Relaxed structures from a DFT study of a regular O atom near the interface of amorphous HfO2 on amorphous InGaZn4O7

They can include metastable forms and reference structures, such as a clean host or a free molecule. Learned potentials proposed many of the starting structures, and made any amorphous part.

A reaction's end (Ga11HHf40In11O157Zn44, charge +1), relaxed in HSE06:
264
Lattice="11 0 0 0 11 0 0 0 26.5684" pbc="T T T"
O 4.373 8.589 0.108
In 2.482 2.644 0.54
O 2.927 6.466 0.614
O 10.953 7.108 0.573
Zn 0.186 10.777 0.698
O 6.752 8.962 0.91
O 9.677 9.527 0.901
Zn 7.345 7.086 1.12
O 1.498 4.331 1.281
O 6.141 5.537 1.314
Zn 5.841 1.702 1.358
Zn 2.808 8.343 1.395
O 1.797 9.931 1.434
O 5.078 10.912 1.544
In 7.94 10.493 1.619
Zn 4.402 6.057 1.962
O 10.614 1.128 2.198
Zn 10.163 7.96 2.19
Zn 3.242 10.966 2.21
O 2.623 1.832 2.427
O 7.68 1.349 2.492
O 5.346 3.194 2.455
Zn 5.503 9.101 2.527
H 10.445 0.317 2.699
O 8.872 4.048 2.696
Zn 6.862 4.336 2.693
O 8.448 7.216 2.77
O 4.157 7.805 2.865
Ga 9.13 2.296 2.966
Zn 1.487 5.112 3.045
Zn 1.003 1.861 3.627
O 3.461 5.384 3.573
O 0.15 6.453 3.626
O 7.01 9.877 3.586
In 3.762 3.205 3.739
O 10.264 9.177 3.947
O 3.951 10.615 4.049
In 9.03 5.684 4.106
O 1.711 3.524 4.34
Zn 5.783 0.21 4.38
Zn 8.226 8.697 4.501
O 9.982 1.872 4.58
O 7.067 4.86 4.591
Ga 3.568 7.003 4.626
O 2.173 8.36 4.589
Ga 0.404 7.908 4.755
Zn 10.216 10.916 4.924
O 5.042 2.102 5.02
O 1.271 0.327 5.077
Ga 2.722 10.022 5.201
Zn 6.403 3.363 5.546
O 8.271 7.162 5.663
O 5.035 7.387 5.675
Zn 1.046 4.705 5.819
O 10.039 4.959 5.837
Zn 6.505 6.149 6.058
O 8.866 10.343 6.146
Zn 9.589 3.074 6.172
O 2.406 6.086 6.172
O 5.995 10.845 6.376
Ga 1.212 1.384 6.634
O 0.086 7.91 6.565
O 7.788 2.403 6.743
Zn 4.691 1.322 6.76
Zn 5.312 8.949 6.81
O 0.525 3.043 6.901
O 5.366 4.522 6.895
O 3.269 9.48 6.908
Ga 7.669 0.487 6.953
In 9.457 6.562 7.317
O 2.869 1.112 7.368
Zn 10.232 9.55 7.414
Zn 3.711 5.342 7.463
Zn 1.994 7.695 7.541
O 0.053 0.371 7.654
O 7.639 5.529 7.995
O 6.267 8.342 8.412
O 5.235 2.043 8.506
In 6.558 3.7 8.466
Ga 2.674 10.474 8.489
Zn 0.669 3.924 8.705
O 10.696 5.597 8.712
O 7.668 0.263 8.758
O 3.458 6.913 8.761
O 9.363 8.395 8.756
O 1.377 9.168 8.798
O 2.627 4.18 8.907
Zn 3.326 2.384 9.21
Ga 0.245 0.957 9.407
Zn 5.743 0.541 9.614
In 6.769 6.516 9.602
O 4.18 10.257 9.638
Zn 4.576 8.32 9.661
O 2.049 0.822 9.792
O 10.706 2.631 9.794
In 7.693 9.373 9.834
O 5.37 4.963 10.052
In 10.892 8.981 10.289
Zn 8.264 1.375 10.442
O 7.365 3.149 10.419
In 3.311 5.575 10.42
Ga 10.303 5.956 10.444
O 10.106 10.936 10.366
O 8.464 6.138 10.863
O 6.243 8.064 10.918
O 0.533 7.176 11.034
O 6.914 0.038 11.109
O 4.06 2.152 11.053
Zn 5.567 3.398 11.383
O 8.991 8.922 11.502
In 3.348 0.049 11.551
Zn 8.466 4.295 11.615
O 3.758 7.344 11.574
O 10.485 4.592 11.694
Zn 10.777 2.65 11.752
O 1.589 9.927 11.948
Zn 2.043 8.061 12.095
O 2.439 4.748 12.153
O 9.101 1.634 12.305
Zn 9.475 10.668 12.264
Zn 2.756 2.743 12.415
Zn 8.303 7.422 12.507
Ga 5.193 8.038 12.573
O 4.761 9.835 12.619
O 1.036 1.9 12.975
Zn 6.43 10.838 12.969
Zn 0.605 5.491 13.055
O 5.16 4.031 13.212
O 6.55 7.053 13.4
O 3.734 1.004 13.469
O 8.207 4.129 13.537
O 1.466 7.17 13.704
Zn 1.068 10.907 13.711
O 6.566 1.652 13.83
Zn 3.499 5.012 13.82
Ga 8.293 2.303 13.875
Zn 6.521 5.127 13.943
O 9.565 6.694 13.851
O 10.227 10.001 13.914
Zn 10.77 8.134 14.305
O 7.205 9.612 14.309
O 2.943 3.196 14.435
O 10.952 4.307 14.616
O 4.527 8.164 14.624
Zn 4.091 10.303 14.585
Hf 4.821 2.253 14.712
O 2.219 9.767 14.9
Hf 1.111 2.703 14.999
O 9.333 1.561 15.196
Hf 9.28 5.279 15.301
Hf 2.599 7.739 15.373
Hf 8.786 10.316 15.429
O 3.059 5.777 15.54
Hf 6.548 7.873 15.507
O 0.968 0.869 15.624
O 7.267 5.919 15.594
O 4.785 0.694 16.024
O 5.06 3.792 16.084
O 0.66 7.935 16.107
O 8.493 8.35 16.137
O 8.177 3.785 16.206
O 7.572 0.463 16.587
O 10.284 9.975 16.699
O 1.818 3.319 16.816
Hf 1.341 10.252 16.868
O 5.398 6.576 17.014
O 5.873 9.113 16.989
O 9.804 6.01 17.082
O 2.947 8.74 17.145
Hf 8.748 2.108 17.205
Hf 3.356 4.654 17.226
Hf 6.594 4.741 17.358
Hf 10.167 7.981 17.493
Hf 5.851 0.073 17.67
O 1.94 0.669 18.1
O 10.235 3.505 18.052
Hf 4.502 7.931 18.171
O 10.121 1.02 18.306
O 7.248 2.863 18.315
Hf 0.895 2.279 18.481
O 4.901 4.296 18.537
O 3.004 6.258 18.46
O 0.515 9.232 18.628
O 7.698 5.844 18.744
O 8.831 8.646 18.967
O 4.712 9.891 18.968
O 7.451 0.247 19.055
O 5.114 1.495 19.222
O 2.312 3.809 19.186
Hf 9.579 5.111 19.173
O 0.194 6.659 19.243
Hf 9.306 10.623 19.598
O 5.62 7.433 19.855
Hf 4.184 3.25 20.112
Hf 1.793 5.629 20.151
Hf 7.189 1.998 20.282
Hf 7.667 7.652 20.282
O 8.636 3.619 20.399
Hf 1.097 8.828 20.449
O 0.562 1.968 20.459
Hf 4.372 10.987 20.571
O 2.414 10.323 20.673
O 10.905 4.636 20.776
O 2.642 7.501 20.849
O 8.941 1.135 20.884
O 8.93 6.351 20.982
O 10.845 10.347 21.039
O 3.32 1.69 21.125
O 5.915 3.421 21.116
O 3.449 4.825 21.311
O 8.348 9.525 21.319
O 6.159 0.546 21.464
Hf 10.005 2.754 21.566
Hf 4.708 7.382 21.712
Hf 1.545 0.808 21.83
O 4.78 9.438 21.871
O 10.965 7.879 22.021
O 6.746 7.954 22.172
O 1.344 5.771 22.402
Hf 10.16 5.882 22.511
O 1.473 2.94 22.744
O 5.747 5.888 22.658
Hf 6.68 10.009 22.659
O 7.847 2.546 22.788
Hf 9.975 9.865 22.908
Hf 6.489 4.062 22.983
O 1.369 9.661 23.015
O 10.815 1.042 23.051
O 10.204 3.914 23.24
Hf 2.712 4.364 23.213
O 3.632 7.436 23.409
Hf 1.586 7.601 23.404
O 4.577 3.419 23.533
O 8.233 5.456 23.535
O 2.652 0.755 23.601
O 8.316 10.848 23.629
O 8.905 8.246 23.797
Hf 7.107 7.094 24.126
O 5.774 0.611 24.226
Hf 0.343 2.502 24.55
O 10.977 6.76 24.492
O 6.134 8.935 24.505
Hf 7.749 1.492 24.643
Hf 4.135 1.717 24.606
O 2.421 5.719 24.777
O 10.743 9.806 24.932
Hf 1.853 10.4 24.921
Zn 9.001 4.181 24.96
O 2.352 3.077 25.065
O 6.994 3.492 25.051
O 2.124 8.419 25.236
O 9.469 2.107 25.29
O 5.595 6.118 25.261
Hf 3.895 7.141 25.448
O 10.872 4.212 25.687
Hf 9.862 8.107 25.668
O 3.676 0.014 25.752
O 8.195 7.021 25.931
O 1.045 1.046 26.015
Hf 5.538 10.136 26.1
Zn 5.764 4.38 26.296
Hf 1.058 5.651 26.344
O 7.118 0.549 26.446
O 4.581 2.648 26.435

A reaction's end (Ga11HHf40In11O157Zn44, charge +1), relaxed in HSE06:
264
Lattice="11 0 0 0 11 0 0 0 26.5684" pbc="T T T"
O 4.377 8.591 0.127
In 2.477 2.626 0.502
O 2.925 6.452 0.624
O 10.953 7.097 0.588
O 6.79 8.946 0.874
O 9.68 9.527 0.908
Zn 0.146 10.868 1.018
Zn 7.342 7.053 1.093
Zn 5.853 1.706 1.346
O 1.501 4.3 1.26
O 6.131 5.523 1.309
Zn 2.797 8.312 1.403
O 1.835 9.94 1.39
In 7.95 10.504 1.612
O 5.149 10.888 1.555
Zn 4.387 6.006 1.962
Zn 10.139 7.937 2.167
Zn 3.322 10.909 2.158
O 2.768 1.805 2.362
O 5.367 3.194 2.447
O 7.684 1.352 2.514
Zn 5.534 9.026 2.47
O 10.553 0.997 2.611
O 8.891 4.055 2.62
Zn 6.89 4.324 2.674
O 8.434 7.151 2.76
Ga 9.17 2.295 2.885
O 4.167 7.763 2.864
Zn 1.469 5.015 3.035
Zn 1.2 1.645 3.455
O 3.435 5.328 3.582
O 7.01 9.832 3.551
In 3.782 3.184 3.736
O 0.166 6.315 3.693
O 10.263 8.996 3.9
O 3.923 10.625 4.046
In 9.051 5.627 4.112
O 1.63 3.389 4.314
Zn 5.78 0.161 4.351
Zn 8.204 8.578 4.369
Zn 10.232 10.888 4.444
H 10.655 2.789 4.632
O 7.094 4.836 4.588
Ga 3.567 6.972 4.621
O 2.173 8.329 4.557
O 9.834 2.279 4.73
Ga 0.423 7.811 4.763
O 1.221 0.3 5.034
O 5.047 2.088 5.012
Ga 2.698 9.998 5.186
Zn 6.378 3.369 5.544
O 8.265 7.162 5.657
O 5.035 7.363 5.665
Zn 1.043 4.683 5.814
O 10.043 5.011 5.914
O 8.985 10.588 5.936
Zn 6.521 6.141 6.062
O 2.398 6.061 6.153
O 6.028 10.841 6.345
Zn 9.463 3.249 6.497
Ga 1.155 1.363 6.597
O 0.108 7.942 6.568
Zn 4.677 1.292 6.739
O 7.72 2.46 6.85
Zn 5.314 8.938 6.788
Ga 7.707 0.512 6.891
O 0.49 3.037 6.92
O 5.358 4.529 6.89
O 3.271 9.463 6.883
Zn 10.17 9.631 7.231
O 2.838 1.086 7.293
In 9.457 6.621 7.332
Zn 3.708 5.346 7.459
Zn 2.004 7.71 7.547
O 0.095 0.335 7.687
O 7.642 5.531 7.992
O 6.264 8.336 8.393
O 5.197 2.036 8.487
In 6.528 3.695 8.472
Ga 2.68 10.491 8.464
O 9.347 8.475 8.643
O 7.698 0.252 8.698
Zn 0.683 3.942 8.722
O 10.682 5.608 8.727
O 3.469 6.904 8.749
O 1.461 9.145 8.848
O 2.628 4.19 8.913
Zn 3.329 2.398 9.219
Ga 0.274 0.968 9.415
Zn 5.759 0.542 9.564
In 6.759 6.51 9.599
O 4.197 10.272 9.607
Zn 4.56 8.33 9.652
O 2.08 0.852 9.772
O 10.701 2.637 9.788
In 7.667 9.376 9.796
O 5.367 4.957 10.056
In 10.853 8.973 10.173
Zn 8.282 1.373 10.419
O 7.366 3.144 10.416
In 3.315 5.587 10.428
O 10.131 10.943 10.363
Ga 10.305 5.955 10.466
O 8.46 6.136 10.862
O 6.227 8.062 10.9
O 0.505 7.217 11.022
O 6.918 0.047 11.064
O 4.067 2.167 11.064
Zn 5.58 3.394 11.399
O 8.976 8.915 11.442
In 3.379 0.065 11.54
Zn 8.464 4.295 11.618
O 3.74 7.37 11.56
O 10.493 4.597 11.71
Zn 10.775 2.653 11.753
O 1.63 9.98 11.975
Zn 2.015 8.101 12.073
O 2.448 4.762 12.163
Zn 9.505 10.649 12.232
O 9.105 1.628 12.292
Zn 2.764 2.753 12.424
Zn 8.305 7.435 12.499
Ga 5.185 8.041 12.564
O 4.781 9.844 12.608
Zn 6.447 10.845 12.937
O 1.041 1.929 12.979
Zn 0.623 5.493 13.072
O 5.174 4.039 13.22
O 6.547 7.058 13.391
O 3.751 1.01 13.475
O 8.22 4.131 13.543
O 1.468 7.189 13.692
Zn 1.085 10.92 13.71
O 6.576 1.652 13.814
Zn 3.516 5.019 13.831
Ga 8.302 2.304 13.863
Zn 6.538 5.133 13.949
O 9.555 6.707 13.86
O 10.23 10.006 13.89
Zn 10.772 8.144 14.295
O 7.211 9.615 14.285
O 2.959 3.203 14.444
O 10.962 4.328 14.634
O 4.525 8.169 14.62
Zn 4.101 10.308 14.579
Hf 4.836 2.253 14.716
O 2.231 9.776 14.919
Hf 1.122 2.718 15.003
O 9.331 1.566 15.194
Hf 9.29 5.295 15.323
Hf 2.593 7.745 15.376
Hf 8.78 10.342 15.401
O 3.064 5.784 15.547
Hf 6.544 7.879 15.499
O 0.975 0.882 15.617
O 7.277 5.929 15.6
O 4.798 0.701 16.031
O 5.077 3.796 16.091
O 0.654 7.937 16.105
O 8.485 8.37 16.131
O 8.194 3.799 16.228
O 7.571 0.471 16.582
O 10.286 9.991 16.647
O 1.825 3.326 16.821
Hf 1.341 10.266 16.864
O 5.405 6.573 17.02
O 5.868 9.116 16.978
O 9.819 6.031 17.113
Hf 8.749 2.108 17.22
Hf 3.369 4.651 17.232
O 2.931 8.728 17.165
Hf 6.6 4.739 17.375
Hf 10.136 8.024 17.468
Hf 5.86 0.075 17.678
O 1.963 0.675 18.091
O 10.246 3.511 18.07
Hf 4.504 7.926 18.174
O 10.137 1.02 18.296
O 7.257 2.87 18.335
Hf 0.907 2.276 18.486
O 4.907 4.282 18.55
O 3.017 6.247 18.467
O 0.442 9.299 18.623
O 7.704 5.842 18.765
O 8.809 8.652 18.958
O 4.727 9.879 18.967
O 7.477 0.269 19.052
O 5.101 1.481 19.226
O 2.328 3.792 19.192
Hf 9.589 5.116 19.194
O 0.251 6.738 19.319
Hf 9.332 10.621 19.602
O 5.617 7.428 19.862
Hf 4.184 3.216 20.117
Hf 1.821 5.621 20.166
Hf 7.213 1.996 20.312
Hf 7.667 7.645 20.282
O 8.667 3.621 20.414
Hf 1.065 8.765 20.411
O 0.6 1.925 20.46
Hf 4.367 10.961 20.574
O 2.409 10.272 20.681
O 10.938 4.63 20.764
O 8.976 1.137 20.884
O 2.657 7.493 20.854
O 8.957 6.359 20.982
O 5.916 3.422 21.109
O 10.861 10.313 21.052
O 3.334 1.651 21.182
O 3.447 4.801 21.324
O 8.351 9.52 21.315
O 6.167 0.526 21.453
Hf 10.067 2.746 21.561
Hf 4.702 7.382 21.721
Hf 1.55 0.746 21.86
O 4.784 9.432 21.881
O 10.972 7.89 22.046
O 6.753 7.94 22.171
O 1.346 5.781 22.418
Hf 10.168 5.884 22.524
O 1.439 2.941 22.734
O 5.726 5.888 22.676
Hf 6.689 9.996 22.653
O 7.802 2.52 22.772
Hf 9.981 9.857 22.921
O 10.79 1.043 23.042
Hf 6.474 4.058 22.981
O 1.363 9.685 23.086
O 10.194 3.91 23.237
Hf 2.695 4.351 23.219
O 3.632 7.471 23.43
Hf 1.589 7.625 23.426
O 4.567 3.405 23.532
O 8.228 5.452 23.52
O 8.309 10.839 23.633
O 2.555 0.771 23.698
O 8.902 8.24 23.807
Hf 7.11 7.085 24.129
O 5.758 0.59 24.226
O 10.98 6.762 24.508
O 6.134 8.923 24.505
Hf 7.739 1.491 24.626
Hf 4.119 1.7 24.601
Hf 0.334 2.482 24.553
O 2.433 5.718 24.783
O 10.711 9.812 24.939
O 2.34 3.079 25.047
O 6.994 3.496 25.042
Zn 8.995 4.185 24.959
Hf 1.797 10.398 25.045
O 9.454 2.111 25.283
O 5.595 6.121 25.274
O 2.101 8.407 25.283
Hf 3.898 7.143 25.457
O 10.871 4.208 25.676
Hf 9.861 8.118 25.683
O 3.675 0.022 25.793
O 8.211 6.988 25.924
O 0.997 1.07 26.14
Hf 5.55 10.134 26.088
Zn 5.755 4.37 26.287
Hf 1.055 5.646 26.334
O 7.116 0.561 26.442
O 4.583 2.644 26.415
